Relaxed structures: Im-3m Na(110) on I4/mcm Nb5Si3(110)

12 cells of Na(110) on 4 of Nb5Si3(110), with [1-12] along [001]; the film is strained by −1.4% and −2.1% in the plane and +1.6% along its normal. The learned potential PET-MAD placed the film on the substrate, for up to three pairs of terminations. DFT then relaxed up to 6 Å on each side of the interface, with the rest of the substrate held and the rest of the film rigid, and the same atoms of each slab alone.

The interface (Na48Nb80Si48), relaxed in r2SCAN+rVV10:
176
Lattice="-10.103 0 0 0 -14.1857 0 0 0 38.4" pbc="T T F"
Nb -5.054 -13.342 7.178
Nb -0.003 -13.342 7.178
Nb -5.054 -7.945 7.179
Nb -0.002 -7.945 7.179
Nb -7.58 -6.249 7.178
Nb -2.529 -6.249 7.178
Nb -7.579 -0.853 7.179
Nb -2.528 -0.853 7.179
Si -10.101 -10.638 7.748
Si -5.049 -10.638 7.748
Si -7.575 -3.546 7.748
Si -2.524 -3.546 7.748
Nb -7.576 -12.13 8.203
Nb -2.525 -12.13 8.203
Nb -7.579 -9.15 8.207
Nb -2.528 -9.15 8.207
Nb -10.102 -5.037 8.203
Nb -5.05 -5.037 8.203
Nb -5.053 -2.058 8.207
Nb -0.002 -2.058 8.207
Si -8.84 -7.093 9.227
Si -6.314 -7.093 9.227
Si -3.788 -7.093 9.227
Si -1.263 -7.093 9.227
Si -8.84 -0.001 9.227
Si -6.314 0 9.227
Si -3.789 -0.001 9.227
Si -1.263 0 9.227
Nb -10.1 -12.071 10.12
Nb -5.048 -12.071 10.12
Nb -10.102 -9.206 10.122
Nb -5.05 -9.206 10.122
Nb -7.574 -4.978 10.12
Nb -2.523 -4.978 10.12
Nb -7.576 -2.113 10.122
Nb -2.525 -2.113 10.122
Si -7.577 -10.641 10.381
Si -2.525 -10.641 10.381
Si -5.051 -3.549 10.381
Si 0.001 -3.549 10.381
Nb -7.576 -13.159 11.275
Nb -2.524 -13.159 11.275
Nb -7.575 -8.121 11.275
Nb -2.523 -8.121 11.275
Nb -10.101 -6.066 11.275
Nb -5.05 -6.066 11.275
Nb -10.101 -1.028 11.275
Nb -5.049 -1.028 11.275
Si -5.051 -12.973 12.69
Si 0 -12.973 12.69
Nb -8.84 -10.639 12.69
Nb -6.314 -10.639 12.69
Nb -3.789 -10.639 12.69
Nb -1.263 -10.639 12.69
Si -5.051 -8.306 12.69
Si 0 -8.306 12.69
Si -7.577 -5.88 12.69
Si -2.526 -5.88 12.69
Nb -8.84 -3.546 12.69
Nb -6.314 -3.546 12.69
Nb -3.789 -3.546 12.69
Nb -1.263 -3.546 12.69
Si -7.577 -1.213 12.69
Si -2.526 -1.213 12.69
Nb -7.577 -13.174 14.142
Nb -2.526 -13.174 14.142
Nb -7.577 -8.105 14.142
Nb -2.526 -8.105 14.142
Nb -5.051 -6.081 14.142
Nb 0 -6.081 14.142
Nb -5.051 -1.012 14.142
Nb 0 -1.012 14.142
Si -7.578 -10.64 14.991
Si -2.525 -10.638 14.991
Si -5.051 -3.546 14.991
Si 0 -3.547 14.989
Nb -5.052 -12.111 15.233
Nb 0.001 -12.112 15.23
Nb -5.051 -9.168 15.233
Nb -0.001 -9.167 15.23
Nb -7.577 -5.019 15.232
Nb -2.526 -5.019 15.231
Nb -7.577 -2.074 15.231
Nb -2.526 -2.074 15.231
Si -8.839 -7.093 16.276
Si -6.313 -7.093 16.279
Si -3.789 -7.094 16.279
Si -1.263 -7.093 16.277
Si -8.839 0 16.277
Si -6.314 0 16.279
Si -3.79 0.001 16.278
Si -1.263 0 16.275
Nb -7.575 -12.058 17.174
Nb -2.526 -12.057 17.168
Nb -7.575 -9.222 17.168
Nb -2.526 -9.221 17.173
Nb -5.051 -4.965 17.169
Nb 0.001 -4.964 17.168
Nb -10.102 -2.129 17.167
Nb -5.051 -2.128 17.171
Si -10.101 -10.639 17.423
Si -5.049 -10.64 17.434
Si -7.576 -3.545 17.428
Si -2.524 -3.547 17.426
Nb -5.052 -13.152 18.419
Nb -0.001 -13.153 18.406
Nb -10.101 -8.125 18.407
Nb -5.05 -8.128 18.419
Nb -7.577 -6.058 18.412
Nb -2.526 -6.061 18.413
Nb -7.577 -1.032 18.415
Nb -2.525 -1.034 18.409
Si -7.578 -12.925 19.688
Si -2.53 -12.923 19.669
Nb -8.849 -10.638 19.697
Nb -6.311 -10.642 19.708
Nb -3.79 -10.637 19.708
Nb -1.253 -10.639 19.696
Si -7.571 -8.356 19.67
Si -2.524 -8.355 19.685
Si -5.053 -5.832 19.678
Si 0 -5.828 19.673
Nb -8.833 -3.545 19.702
Nb -6.318 -3.544 19.701
Nb -3.784 -3.549 19.698
Nb -1.27 -3.549 19.699
Si -10.101 -1.266 19.67
Si -5.051 -1.261 19.682
Na -0.105 -13.075 21.737
Na -9.991 -8.195 21.745
Na -4.938 -12.919 21.849
Na -5.139 -8.378 21.845
Na -2.563 -5.945 21.788
Na -7.543 -5.847 21.784
Na -7.576 -1.176 21.804
Na -2.512 -1.217 21.756
Na -7.778 -10.932 22.729
Na -2.284 -10.391 22.741
Na -0.036 -3.592 22.735
Na -5.002 -3.49 22.737
Na -6.708 -13.652 25.233
Na -6.332 -6.554 25.217
Na -3.462 -0.864 25.242
Na -9.996 -12.445 25.34
Na -9.73 -9.058 25.336
Na -2.998 -7.901 25.269
Na -9.79 -5.647 25.399
Na -3.009 -4.354 25.4
Na -6.897 -3.022 25.433
Na -0.033 -1.629 25.439
Na -6.246 -10.039 25.476
Na -3.256 -11.665 25.568
Na -1.503 -13.73 28.357
Na -4.871 -12.548 28.357
Na -8.239 -11.366 28.357
Na -1.503 -10.184 28.357
Na -4.871 -9.002 28.357
Na -8.239 -7.82 28.357
Na -1.503 -6.637 28.357
Na -4.871 -5.455 28.357
Na -8.239 -4.273 28.357
Na -1.503 -3.091 28.357
Na -4.871 -1.909 28.357
Na -8.239 -0.727 28.357
Na -6.555 -13.726 31.358
Na -9.922 -12.544 31.358
Na -3.187 -11.362 31.358
Na -6.555 -10.18 31.358
Na -9.922 -8.998 31.358
Na -3.187 -7.816 31.358
Na -6.555 -6.633 31.358
Na -9.922 -5.451 31.358
Na -3.187 -4.269 31.358
Na -6.555 -3.087 31.358
Na -9.922 -1.905 31.358
Na -3.187 -0.723 31.358

The strained slab of Im-3m Na(110) alone (Na48), relaxed in r2SCAN+rVV10:
48
Lattice="-10.103 0 0 0 -14.1857 0 0 0 22.4" pbc="T T F"
Na -1.493 -13.724 6.697
Na -4.861 -12.542 6.697
Na -8.229 -11.36 6.697
Na -1.493 -10.178 6.697
Na -4.861 -8.996 6.697
Na -8.229 -7.814 6.697
Na -1.493 -6.631 6.697
Na -4.861 -5.449 6.697
Na -8.229 -4.267 6.697
Na -1.493 -3.085 6.697
Na -4.861 -1.903 6.697
Na -8.229 -0.721 6.697
Na -6.545 -13.724 9.701
Na -9.912 -12.542 9.701
Na -3.177 -11.36 9.701
Na -6.545 -10.178 9.701
Na -9.912 -8.996 9.701
Na -3.177 -7.814 9.701
Na -6.545 -6.631 9.701
Na -9.912 -5.449 9.701
Na -3.177 -4.267 9.701
Na -6.545 -3.085 9.701
Na -9.912 -1.903 9.701
Na -3.177 -0.721 9.701
Na -1.492 -13.73 12.702
Na -4.86 -12.547 12.702
Na -8.227 -11.365 12.702
Na -1.492 -10.183 12.702
Na -4.86 -9.001 12.702
Na -8.227 -7.819 12.702
Na -1.492 -6.637 12.702
Na -4.86 -5.455 12.702
Na -8.227 -4.272 12.702
Na -1.492 -3.09 12.702
Na -4.86 -1.908 12.702
Na -8.227 -0.726 12.702
Na -6.543 -13.726 15.703
Na -9.911 -12.543 15.703
Na -3.176 -11.361 15.703
Na -6.543 -10.179 15.703
Na -9.911 -8.997 15.703
Na -3.176 -7.815 15.703
Na -6.543 -6.633 15.703
Na -9.911 -5.451 15.703
Na -3.176 -4.269 15.703
Na -6.543 -3.086 15.703
Na -9.911 -1.904 15.703
Na -3.176 -0.722 15.703

The interface (Na48Nb80Si48), relaxed in r2SCAN+rVV10:
176
Lattice="-10.103 0 0 0 -14.1857 0 0 0 38.4" pbc="T T F"
Nb -10.101 -12.027 7.203
Nb -5.049 -12.027 7.203
Si -7.575 -10.64 7.17
Si -2.523 -10.64 7.17
Nb -5.051 -9.251 7.207
Nb 0 -9.251 7.207
Nb -7.575 -4.934 7.203
Nb -2.523 -4.934 7.203
Si -10.101 -3.548 7.17
Si -5.049 -3.548 7.17
Nb -7.577 -2.158 7.207
Nb -2.526 -2.158 7.207
Nb -7.575 -13.152 8.209
Nb -2.524 -13.152 8.209
Nb -7.573 -8.126 8.207
Nb -2.522 -8.126 8.207
Nb -10.101 -6.059 8.209
Nb -5.05 -6.059 8.209
Nb -10.099 -1.033 8.207
Nb -5.048 -1.033 8.207
Si -5.053 -12.961 9.602
Si -0.002 -12.961 9.602
Nb -8.838 -10.639 9.587
Nb -6.32 -10.64 9.587
Nb -3.787 -10.639 9.587
Nb -1.269 -10.64 9.587
Si -5.057 -8.319 9.601
Si -0.006 -8.319 9.601
Si -7.579 -5.868 9.602
Si -2.528 -5.868 9.602
Nb -8.846 -3.547 9.587
Nb -6.312 -3.547 9.587
Nb -3.795 -3.547 9.587
Nb -1.261 -3.547 9.587
Si -7.583 -1.226 9.601
Si -2.532 -1.226 9.601
Nb -7.578 -13.178 11.03
Nb -2.527 -13.178 11.03
Nb -7.579 -8.099 11.031
Nb -2.527 -8.099 11.031
Nb -5.053 -6.085 11.03
Nb -0.001 -6.085 11.03
Nb -5.053 -1.006 11.031
Nb -0.002 -1.006 11.031
Si -7.58 -10.639 11.921
Si -2.528 -10.639 11.921
Si -5.054 -3.546 11.921
Si -0.003 -3.546 11.921
Nb -5.051 -12.091 12.121
Nb 0 -12.091 12.121
Nb -5.051 -9.187 12.121
Nb 0 -9.187 12.121
Nb -7.577 -4.998 12.121
Nb -2.526 -4.998 12.121
Nb -7.577 -2.095 12.121
Nb -2.526 -2.095 12.121
Si -8.84 -7.093 13.133
Si -6.314 -7.093 13.133
Si -3.789 -7.093 13.133
Si -1.263 -7.093 13.133
Si -8.84 0 13.133
Si -6.314 0 13.133
Si -3.789 0 13.133
Si -1.263 0 13.133
Nb -7.577 -12.091 14.145
Nb -2.526 -12.091 14.145
Nb -7.577 -9.187 14.145
Nb -2.526 -9.187 14.145
Nb -5.051 -4.998 14.145
Nb 0 -4.998 14.145
Nb -5.051 -2.095 14.145
Nb 0 -2.095 14.145
Si -5.051 -10.639 14.346
Si 0 -10.639 14.346
Si -7.577 -3.546 14.346
Si -2.526 -3.546 14.346
Nb -10.101 -13.18 15.243
Nb -5.053 -13.172 15.226
Nb -5.05 -8.101 15.236
Nb -0.002 -8.103 15.233
Nb -7.577 -6.08 15.224
Nb -2.527 -6.088 15.244
Nb -7.578 -1.006 15.24
Nb -2.525 -1.011 15.229
Si -7.584 -12.971 16.698
Si -2.52 -12.973 16.668
Nb -8.84 -10.642 16.686
Nb -6.316 -10.64 16.686
Nb -3.787 -10.636 16.688
Nb -1.264 -10.636 16.689
Si -7.577 -8.307 16.664
Si -2.528 -8.307 16.705
Si -5.046 -5.879 16.686
Si -0.009 -5.88 16.677
Nb -8.843 -3.544 16.682
Nb -6.313 -3.546 16.679
Nb -3.791 -3.547 16.68
Nb -1.263 -3.544 16.687
Si -10.099 -1.213 16.699
Si -5.056 -1.213 16.668
Nb -5.061 -13.16 18.069
Nb -5.045 -8.108 18.113
Nb -0.016 -8.102 18.115
Nb -7.576 -6.072 18.065
Nb -2.533 -6.085 18.144
Nb -7.582 -1.014 18.127
Nb -2.517 -1.012 18.093
Nb -10.091 -13.184 18.152
Nb -2.504 -12.101 19.127
Si -10.099 -10.633 19.086
Si -5.047 -10.647 19.098
Nb -7.592 -9.168 19.124
Nb -0.013 -5.004 19.143
Si -7.582 -3.567 19.075
Si -2.535 -3.53 19.077
Nb -5.044 -2.076 19.132
Nb -7.578 -12.098 19.19
Nb -2.53 -9.174 19.207
Nb -5.053 -4.999 19.163
Nb -10.1 -2.089 19.188
Si -3.804 -14.14 20.111
Si -6.35 -7.072 20.141
Si -8.81 -7.047 20.135
Si -6.268 -14.159 20.166
Si -3.836 -7.101 20.231
Si -1.233 -7.101 20.235
Si -1.311 -0.043 20.214
Si -8.814 -0.021 20.257
Na -2.44 -4.91 21.727
Na -7.098 -2.328 21.736
Na -0.235 -12.083 21.783
Na -5.871 -9.4 21.857
Na -9.649 -9.117 21.882
Na -3.245 -1.947 21.997
Na -3.765 -11.948 22.078
Na -9.29 -5.166 22.328
Na -5.696 -5.492 22.465
Na -7.183 -12.881 22.593
Na -2.689 -8.331 22.63
Na -0.014 -1.499 22.552
Na -7.853 -7.518 24.983
Na -1.577 -13.738 25.132
Na -4.868 -1.823 25.161
Na -8.186 -10.987 25.288
Na -1.414 -10.274 25.265
Na -1.109 -6.691 25.31
Na -1.413 -3.166 25.305
Na -4.879 -12.428 25.437
Na -4.724 -8.978 25.411
Na -7.954 -3.992 25.355
Na -4.44 -5.423 25.48
Na -8.23 -0.459 25.451
Na -6.404 -13.624 28.31
Na -9.772 -12.442 28.31
Na -3.037 -11.26 28.31
Na -6.404 -10.078 28.31
Na -9.772 -8.896 28.31
Na -3.037 -7.713 28.31
Na -6.404 -6.531 28.31
Na -9.772 -5.349 28.31
Na -3.037 -4.167 28.31
Na -6.404 -2.985 28.31
Na -9.772 -1.803 28.31
Na -3.037 -0.621 28.31
Na -1.353 -13.62 31.312
Na -4.72 -12.438 31.312
Na -8.088 -11.256 31.312
Na -1.353 -10.074 31.312
Na -4.72 -8.891 31.312
Na -8.088 -7.709 31.312
Na -1.353 -6.527 31.312
Na -4.72 -5.345 31.312
Na -8.088 -4.163 31.312
Na -1.353 -2.981 31.312
Na -4.72 -1.799 31.312
Na -8.088 -0.617 31.312

The interface (Na48Nb80Si48), relaxed in r2SCAN+rVV10:
176
Lattice="-10.103 0 0 0 -14.1857 0 0 0 38.4" pbc="T T F"
Si -5.053 -12.925 7.244
Si -0.002 -12.925 7.244
Si -5.053 -8.351 7.245
Si -0.002 -8.351 7.245
Si -7.579 -5.832 7.244
Si -2.528 -5.832 7.244
Si -7.579 -1.258 7.245
Si -2.527 -1.258 7.245
Nb -8.825 -10.639 7.282
Nb -6.33 -10.64 7.286
Nb -3.773 -10.639 7.282
Nb -1.278 -10.64 7.286
Nb -8.855 -3.547 7.286
Nb -6.299 -3.546 7.282
Nb -3.804 -3.547 7.286
Nb -1.248 -3.546 7.282
Nb -7.577 -13.155 8.52
Nb -2.526 -13.155 8.52
Nb -7.577 -8.118 8.517
Nb -2.526 -8.118 8.517
Nb -5.051 -6.062 8.52
Nb 0 -6.062 8.52
Nb -5.052 -1.025 8.517
Nb 0 -1.025 8.517
Si -7.581 -10.636 9.544
Si -2.529 -10.636 9.544
Si -5.055 -3.544 9.544
Si -0.004 -3.544 9.544
Nb -5.053 -12.058 9.743
Nb -0.001 -12.058 9.743
Nb -5.055 -9.221 9.743
Nb -0.003 -9.221 9.743
Nb -7.578 -4.965 9.743
Nb -2.527 -4.965 9.743
Nb -7.581 -2.128 9.743
Nb -2.529 -2.128 9.743
Si -8.842 -7.094 10.661
Si -6.315 -7.094 10.661
Si -3.79 -7.094 10.661
Si -1.264 -7.094 10.661
Si -8.841 -0.001 10.661
Si -6.316 -0.001 10.661
Si -3.789 -0.001 10.661
Si -1.264 -0.001 10.661
Nb -7.576 -12.111 11.716
Nb -2.524 -12.111 11.716
Nb -7.579 -9.166 11.717
Nb -2.527 -9.166 11.717
Nb -10.101 -5.018 11.716
Nb -5.05 -5.018 11.716
Nb -5.053 -2.073 11.717
Nb -0.001 -2.073 11.717
Si -5.051 -10.639 11.906
Si 0 -10.639 11.906
Si -7.577 -3.546 11.906
Si -2.526 -3.546 11.906
Nb -5.051 -13.174 12.788
Nb 0 -13.174 12.788
Nb -5.051 -8.105 12.788
Nb 0 -8.105 12.788
Nb -7.577 -6.081 12.788
Nb -2.526 -6.081 12.788
Nb -7.577 -1.012 12.788
Nb -2.526 -1.012 12.788
Si -7.577 -12.973 14.24
Si -2.526 -12.973 14.24
Nb -8.84 -10.639 14.24
Nb -6.314 -10.639 14.24
Nb -3.789 -10.639 14.24
Nb -1.263 -10.639 14.24
Si -7.577 -8.306 14.24
Si -2.526 -8.306 14.24
Si -5.051 -5.88 14.24
Si 0 -5.88 14.24
Nb -8.84 -3.546 14.24
Nb -6.314 -3.546 14.24
Nb -3.789 -3.546 14.24
Nb -1.263 -3.546 14.24
Si -5.051 -1.213 14.24
Si 0 -1.213 14.24
Nb -10.095 -13.174 15.686
Nb -5.053 -13.176 15.682
Nb -10.1 -8.102 15.685
Nb -5.059 -8.103 15.686
Nb -7.578 -6.084 15.692
Nb -2.529 -6.083 15.683
Nb -7.577 -1.009 15.691
Nb -2.521 -1.012 15.682
Si -10.099 -10.633 16.572
Si -5.055 -10.645 16.568
Si -7.578 -3.546 16.591
Si -2.525 -3.549 16.565
Nb -7.573 -12.052 16.848
Nb -2.524 -12.051 16.826
Nb -7.582 -9.226 16.849
Nb -2.527 -9.225 16.826
Nb -5.056 -4.957 16.838
Nb -0.001 -4.96 16.838
Nb -10.098 -2.134 16.836
Nb -5.05 -2.132 16.835
Si -3.788 -14.175 17.725
Si -1.255 -14.18 17.731
Si -8.849 -7.084 17.744
Si -6.318 -7.081 17.747
Si -3.795 -7.095 17.733
Si -1.264 -7.101 17.73
Si -8.837 -0.011 17.747
Si -6.304 -0.009 17.738
Nb -10.092 -12.118 18.718
Nb -5.057 -12.113 18.742
Nb -10.099 -9.164 18.749
Nb -5.062 -9.16 18.709
Nb -2.53 -5.037 18.719
Nb -2.524 -2.051 18.705
Nb -7.581 -5.024 18.78
Nb -7.57 -2.067 18.781
Si -2.531 -10.638 19.164
Si -5.004 -3.544 19.196
Si -0.048 -3.542 19.193
Si -7.569 -10.639 19.284
Nb -7.552 -13.339 19.782
Nb -2.528 -13.296 19.77
Nb -2.528 -7.982 19.774
Nb -7.597 -7.942 19.788
Nb -5.03 -6.24 19.807
Nb -0.039 -6.237 19.799
Nb -0.021 -0.85 19.807
Nb -5.011 -0.847 19.798
Na -2.412 -3.436 21.566
Na -9.33 -11.668 21.885
Na -5.62 -9.445 21.893
Na -9.238 -3.871 21.963
Na -5.725 -3.193 22.028
Na -2.439 -10.633 22.114
Na -5.299 -12.902 22.277
Na -9.816 -8.282 22.313
Na -2.869 -6.508 22.52
Na -6.958 -6.227 22.507
Na -8.158 -0.826 22.513
Na -2.046 -0.363 22.602
Na -7.47 -10.592 24.986
Na -0.609 -5.77 25.093
Na -4.234 -1.266 25.121
Na -0.583 -12.868 25.228
Na -4.206 -8.336 25.183
Na -4.157 -4.729 25.239
Na -0.704 -2.302 25.208
Na -3.992 -11.851 25.348
Na -7.483 -3.509 25.321
Na -0.833 -9.374 25.38
Na -7.37 -14.029 25.501
Na -7.54 -7.172 25.528
Na -2.418 -14.146 28.268
Na -5.785 -12.964 28.268
Na -9.153 -11.782 28.268
Na -2.418 -10.6 28.268
Na -5.785 -9.418 28.268
Na -9.153 -8.236 28.268
Na -2.418 -7.054 28.268
Na -5.785 -5.872 28.268
Na -9.153 -4.689 28.268
Na -2.418 -3.507 28.268
Na -5.785 -2.325 28.268
Na -9.153 -1.143 28.268
Na -7.469 -14.143 31.269
Na -0.734 -12.96 31.269
Na -4.101 -11.778 31.269
Na -7.469 -10.596 31.269
Na -0.734 -9.414 31.269
Na -4.101 -8.232 31.269
Na -7.469 -7.05 31.269
Na -0.734 -5.867 31.269
Na -4.101 -4.685 31.269
Na -7.469 -3.503 31.269
Na -0.734 -2.321 31.269
Na -4.101 -1.139 31.269
